Relaxed point defects in Sc5In7Sn8 (P4/m)

Each is one defect in a periodic cell, named by the atoms that it adds and removes. Nearby atoms may have rearranged, and its site needn't be the most stable one. Unless it was free, the lattice is the bulk crystal's, which may come from another functional.

One interstitial H atom (HIn14Sc10Sn16), relaxed in r2SCAN with the lattice free:
41
Lattice="-0.0001 -0.0003 -8.9922 -10.3824 -0.1454 4.4962 0.1451 10.2387 -4.4964" pbc="T T T"
Sn -1.772 9.303 -11.238
Sc -3.958 8.141 -9.334
Sc -1.935 3.845 -9.017
Sn -1.056 7.114 -9.031
Sn -7.022 9.082 -9
In -5.229 0.06 -6.742
Sn -1.025 2.076 -6.742
In -4.191 3.069 -6.742
In -7.16 4.181 -6.742
In -10.288 4.969 -6.742
In -0.044 5.195 -6.742
In -3.109 6.003 -6.742
In -6.016 7.065 -6.742
Sn -9.179 8.076 -6.742
Sn -2.067 9.094 -6.742
In -5.027 10.073 -6.742
Sn -3.16 0.967 -4.515
Sc -6.328 1.982 -4.48
Sn -9.245 3.107 -4.496
Sc -1.935 3.845 -4.467
In -5.11 5.064 -4.461
Sc -8.39 6.174 -4.457
Sn -1.056 7.114 -4.453
Sn -7.022 9.082 -4.484
Sc -10.096 0.074 -4.416
Sc -3.958 8.141 -4.15
Sn -8.173 0.992 -2.246
Sn -1.026 1.911 -2.246
In -4.217 2.896 -2.246
In -7.214 4.12 -2.246
In -2.971 5.694 -2.246
In -6.274 7.032 -2.246
H -3.794 7.523 -2.246
Sn -9.345 8.154 -2.246
Sc -10.096 0.075 -0.075
Sn -3.16 0.967 0.023
Sc -6.328 1.983 -0.012
Sn -9.245 3.107 0.005
In -5.11 5.064 -0.031
Sc -8.39 6.175 -0.035
Sn -8.223 1.022 2.25
